Relaxed structures from a DFT study of the etch step CCl4(g) → CCl3 (near the surface, with no covalent bond to it) + Cl (on 1 Si), where the CCl3 is held as a cation (CCl4 breaking its C-Cl bond) on bare β-Si3N4(0001)

They can include metastable forms, forms that only their symmetry keeps from distorting, and reference structures, such as a clean host or a free molecule. Many lattices were held, and may come from another functional. Learned potentials proposed many of the starting structures, and made any amorphous part.

A slab (1 C, 4 Cl, 18 H, 60 N and 45 Si atoms), relaxed in r2SCAN+rVV10 with the first 60 atoms held:
128
Lattice="13.1581 0 0 -6.5791 11.3953 0 0 0 25" pbc="T T F"
H 10.907 0.976 6
H 6.859 1.361 6
H 1.971 1.461 6
H 4.328 4.775 6
H 0.28 5.159 6
H 8.55 5.26 6
H -2.251 8.573 6
H 6.859 8.958 6
H 1.971 9.058 6
H 4.546 1.866 6.36
H -0.657 2.727 6.36
H 9.269 3.005 6.359
H -2.033 5.664 6.36
H 5.922 6.525 6.36
H 2.689 6.803 6.359
H 4.546 9.463 6.36
H -0.657 10.323 6.36
H -3.89 10.602 6.359
N 8.772 0 7.197
Si 10.487 0.212 7.197
Si 7.731 1.379 7.197
Si 1.52 2.207 7.197
N -0.203 2.392 7.197
N 4.609 2.426 7.197
N 8.752 2.779 7.197
N 2.193 3.798 7.197
Si 3.908 4.011 7.197
Si 1.152 5.177 7.197
Si 8.099 6.006 7.197
N -1.97 6.225 7.197
N 6.376 6.191 7.197
N 2.173 6.577 7.197
N -4.386 7.597 7.197
Si -2.672 7.809 7.197
Si 7.731 8.975 7.197
Si 1.52 9.804 7.197
N -0.203 9.989 7.197
N 4.609 10.023 7.197
N -4.406 10.375 7.197
N 4.386 0 8.649
N 10.985 1.02 8.649
N 1.97 1.372 8.649
N 6.783 1.406 8.649
Si 5.059 1.591 8.649
Si -1.152 2.42 8.649
Si 9.251 3.586 8.649
N -2.193 3.799 8.649
N 4.406 4.818 8.649
N 0.203 5.205 8.649
N 8.549 5.171 8.649
Si -1.52 5.389 8.649
Si 5.427 6.218 8.649
Si 2.672 7.384 8.649
N 4.386 7.597 8.649
N -2.173 8.617 8.649
N 1.97 8.969 8.649
N 6.782 9.003 8.649
Si 5.059 9.188 8.649
Si -1.152 10.017 8.649
Si -3.908 11.183 8.649
N 8.775 0 10.117
Si 10.509 0.188 10.074
Si 7.75 1.404 10.066
Si 1.486 2.183 10.128
N -0.235 2.356 10.107
N 4.657 2.415 10.114
N 8.733 2.821 10.11
N 2.195 3.783 10.119
Si 3.915 3.981 10.067
Si 1.17 5.188 10.068
Si 8.062 6.009 10.069
N -1.93 6.215 10.109
N 6.342 6.16 10.115
N 2.158 6.615 10.108
N -4.387 7.599 10.125
Si -2.655 7.778 10.068
Si 7.749 9.008 10.072
Si 1.494 9.807 10.067
N -0.229 9.952 10.113
N 4.655 10.013 10.115
N -4.41 10.417 10.113
N 10.9 1.043 11.54
N 6.826 1.323 11.545
N 4.315 4.826 11.535
N 0.231 5.126 11.529
N 8.584 5.231 11.538
N -2.239 8.607 11.544
N 6.81 8.923 11.544
N 2.025 9.04 11.538
N 4.404 -0.001 11.605
N 1.983 1.411 11.616
Si 5.091 1.588 11.63
Si -1.16 2.43 11.626
Si 9.251 3.617 11.623
N 10.954 3.808 11.559
Si -1.49 5.374 11.627
Si 5.392 6.198 11.635
Si 2.659 7.4 11.635
N 4.377 7.594 11.596
Si 5.076 9.171 11.637
Si -1.173 9.99 11.621
Si -3.902 11.211 11.637
Si 7.977 1.479 12.777
Si 3.831 3.768 12.772
Si 1.381 5.239 12.771
Si 7.892 6.124 12.794
Si -2.718 7.545 12.78
Si -5.196 9.011 12.781
Si 1.356 9.965 12.779
Si 3.894 11.387 12.793
N -0.266 2.425 13.017
N 4.682 2.428 13.029
N 8.769 2.843 13.043
N -1.935 6.175 13.041
N 6.312 6.165 13.047
N 2.141 6.63 13.03
N -0.232 9.964 13.033
N 4.638 9.992 13.041
N -4.29 10.305 13.006
Si 1.352 2.211 13.056
N 2.186 3.804 13.232
N 8.783 0.01 13.261
N 8.766 7.548 13.265
Cl 1.869 1.28 14.841
Cl -1.548 11.275 14.929
C 4.369 0.746 16.167
Cl 4.782 2.347 16.383
Cl -3.067 11.367 17.383

A slab (1 C, 4 Cl, 18 H, 60 N and 45 Si atoms), relaxed in r2SCAN+rVV10 with the first 60 atoms held:
128
Lattice="13.1581 0 0 -6.5791 11.3953 0 0 0 25" pbc="T T F"
H 10.907 0.976 6
H 6.859 1.361 6
H 1.971 1.461 6
H 4.328 4.775 6
H 0.28 5.159 6
H 8.55 5.26 6
H -2.251 8.573 6
H 6.859 8.958 6
H 1.971 9.058 6
H 4.546 1.866 6.36
H -0.657 2.727 6.36
H 9.269 3.005 6.359
H -2.033 5.664 6.36
H 5.922 6.525 6.36
H 2.689 6.803 6.359
H 4.546 9.463 6.36
H -0.657 10.323 6.36
H -3.89 10.602 6.359
N 8.772 0 7.197
Si 10.487 0.212 7.197
Si 7.731 1.379 7.197
Si 1.52 2.207 7.197
N -0.203 2.392 7.197
N 4.609 2.426 7.197
N 8.752 2.779 7.197
N 2.193 3.798 7.197
Si 3.908 4.011 7.197
Si 1.152 5.177 7.197
Si 8.099 6.006 7.197
N -1.97 6.225 7.197
N 6.376 6.191 7.197
N 2.173 6.577 7.197
N -4.386 7.597 7.197
Si -2.672 7.809 7.197
Si 7.731 8.975 7.197
Si 1.52 9.804 7.197
N -0.203 9.989 7.197
N 4.609 10.023 7.197
N -4.406 10.375 7.197
N 4.386 0 8.649
N 10.985 1.02 8.649
N 1.97 1.372 8.649
N 6.783 1.406 8.649
Si 5.059 1.591 8.649
Si -1.152 2.42 8.649
Si 9.251 3.586 8.649
N -2.193 3.799 8.649
N 4.406 4.818 8.649
N 0.203 5.205 8.649
N 8.549 5.171 8.649
Si -1.52 5.389 8.649
Si 5.427 6.218 8.649
Si 2.672 7.384 8.649
N 4.386 7.597 8.649
N -2.173 8.617 8.649
N 1.97 8.969 8.649
N 6.782 9.003 8.649
Si 5.059 9.188 8.649
Si -1.152 10.017 8.649
Si -3.908 11.183 8.649
N 8.776 0.001 10.116
Si 10.508 0.185 10.072
Si 7.75 1.405 10.068
Si 1.487 2.182 10.128
N -0.234 2.359 10.104
N 4.657 2.417 10.111
N 8.738 2.82 10.111
N 2.195 3.782 10.119
Si 3.916 3.981 10.067
Si 1.171 5.187 10.068
Si 8.063 6.009 10.07
N -1.929 6.215 10.109
N 6.342 6.159 10.115
N 2.155 6.615 10.108
N -4.386 7.598 10.125
Si -2.654 7.78 10.07
Si 7.749 9.009 10.073
Si 1.491 9.807 10.067
N -0.231 9.953 10.113
N 4.655 10.013 10.114
N -4.412 10.417 10.111
N 10.904 1.041 11.54
N 6.826 1.326 11.546
N 4.309 4.832 11.534
N 0.232 5.12 11.533
N 8.587 5.229 11.539
N -2.238 8.61 11.545
N 6.809 8.918 11.543
N 2.027 9.043 11.536
N 4.401 0.003 11.596
N 1.974 1.407 11.62
Si 5.089 1.588 11.629
Si -1.16 2.428 11.614
Si 9.249 3.615 11.628
N -2.199 3.808 11.573
Si -1.49 5.381 11.629
Si 5.391 6.199 11.633
Si 2.66 7.405 11.633
N 4.377 7.595 11.594
Si 5.077 9.171 11.636
Si -1.173 9.998 11.629
Si -3.899 11.206 11.639
Si 7.969 1.475 12.785
Si 3.83 3.773 12.773
Si 1.385 5.249 12.771
Si 7.893 6.123 12.795
Si -2.719 7.553 12.785
Si -5.2 9.009 12.783
Si 1.353 9.963 12.781
Si 3.891 11.386 12.795
N -0.26 2.382 13.007
N 4.681 2.435 13.018
N 8.768 2.838 13.043
N -1.932 6.183 13.039
N 6.313 6.161 13.044
N 2.139 6.641 13.029
N -0.232 9.974 13.035
N 4.641 9.993 13.038
N -4.291 10.298 13.001
Si 1.377 2.202 13.081
N 2.181 3.812 13.227
N 8.784 0.009 13.259
N 8.764 7.546 13.265
Cl 1.94 1.294 14.834
Cl 5.353 0.071 15.14
C 4.731 1.052 16.333
Cl 5.068 2.688 16.35
Cl 3.849 0.386 17.596

A slab (1 C, 4 Cl, 18 H, 60 N and 45 Si atoms), relaxed in r2SCAN+rVV10 with the first 60 atoms held:
128
Lattice="13.1581 0 0 -6.5791 11.3953 0 0 0 25" pbc="T T F"
H 10.907 0.976 6
H 6.859 1.361 6
H 1.971 1.461 6
H 4.328 4.775 6
H 0.28 5.159 6
H 8.55 5.26 6
H -2.251 8.573 6
H 6.859 8.958 6
H 1.971 9.058 6
H 4.546 1.866 6.36
H -0.657 2.727 6.36
H 9.269 3.005 6.359
H -2.033 5.664 6.36
H 5.922 6.525 6.36
H 2.689 6.803 6.359
H 4.546 9.463 6.36
H -0.657 10.323 6.36
H -3.89 10.602 6.359
N 8.772 0 7.197
Si 10.487 0.212 7.197
Si 7.731 1.379 7.197
Si 1.52 2.207 7.197
N -0.203 2.392 7.197
N 4.609 2.426 7.197
N 8.752 2.779 7.197
N 2.193 3.798 7.197
Si 3.908 4.011 7.197
Si 1.152 5.177 7.197
Si 8.099 6.006 7.197
N -1.97 6.225 7.197
N 6.376 6.191 7.197
N 2.173 6.577 7.197
N -4.386 7.597 7.197
Si -2.672 7.809 7.197
Si 7.731 8.975 7.197
Si 1.52 9.804 7.197
N -0.203 9.989 7.197
N 4.609 10.023 7.197
N -4.406 10.375 7.197
N 4.386 0 8.649
N 10.985 1.02 8.649
N 1.97 1.372 8.649
N 6.783 1.406 8.649
Si 5.059 1.591 8.649
Si -1.152 2.42 8.649
Si 9.251 3.586 8.649
N -2.193 3.799 8.649
N 4.406 4.818 8.649
N 0.203 5.205 8.649
N 8.549 5.171 8.649
Si -1.52 5.389 8.649
Si 5.427 6.218 8.649
Si 2.672 7.384 8.649
N 4.386 7.597 8.649
N -2.173 8.617 8.649
N 1.97 8.969 8.649
N 6.782 9.003 8.649
Si 5.059 9.188 8.649
Si -1.152 10.017 8.649
Si -3.908 11.183 8.649
N 8.774 0.005 10.116
Si 10.508 0.187 10.096
Si 7.75 1.405 10.07
Si 1.491 2.21 10.068
N -0.23 2.365 10.111
N 4.654 2.415 10.115
N 8.737 2.826 10.114
N 2.194 3.799 10.12
Si 3.925 3.981 10.071
Si 1.168 5.206 10.071
Si 8.068 6.009 10.07
N -1.92 6.218 10.115
N 6.346 6.152 10.113
N 2.157 6.62 10.113
N -4.383 7.598 10.115
Si -2.655 7.784 10.073
Si 7.745 9.002 10.072
Si 1.493 9.809 10.069
N -0.232 9.954 10.111
N 4.655 10.014 10.111
N -4.421 10.42 10.114
N 6.82 1.328 11.542
N 2.023 1.442 11.542
N 4.322 4.825 11.545
N 0.239 5.124 11.549
N 8.603 5.249 11.544
N -2.259 8.629 11.548
N 6.813 8.914 11.538
N 2.027 9.037 11.535
N 10.918 1.028 11.568
Si 5.09 1.574 11.637
Si -1.183 2.409 11.615
Si 9.244 3.619 11.635
N -2.195 3.804 11.592
Si -1.496 5.381 11.638
Si 5.403 6.205 11.634
Si 2.674 7.416 11.632
N 4.386 7.591 11.581
Si 5.071 9.178 11.637
Si -1.165 10.002 11.638
Si -3.906 11.207 11.635
N -2.191 11.393 11.593
Si 7.975 1.458 12.778
Si 1.343 2.367 12.781
Si 3.878 3.768 12.789
Si 1.385 5.273 12.788
Si 7.902 6.163 12.787
Si -2.715 7.57 12.789
Si -5.215 9.07 12.787
Si 1.354 9.978 12.772
Si 10.538 0.037 12.922
N -0.243 2.39 13.025
N 4.64 2.385 13.044
N 8.741 2.841 13.038
N -1.937 6.194 13.044
N 6.323 6.169 13.044
N 2.192 6.629 13.043
N -0.228 9.978 13.032
N 4.677 9.996 13.031
N -4.408 10.43 13.041
N 8.794 0.005 13.235
N 2.197 3.802 13.259
N 8.765 7.603 13.258
Cl 11.243 1.29 14.785
Cl 8.659 1.451 16.247
Cl 3.488 10.317 16.174
C 10.209 0.651 16.255
Cl 11.157 1.147 17.647
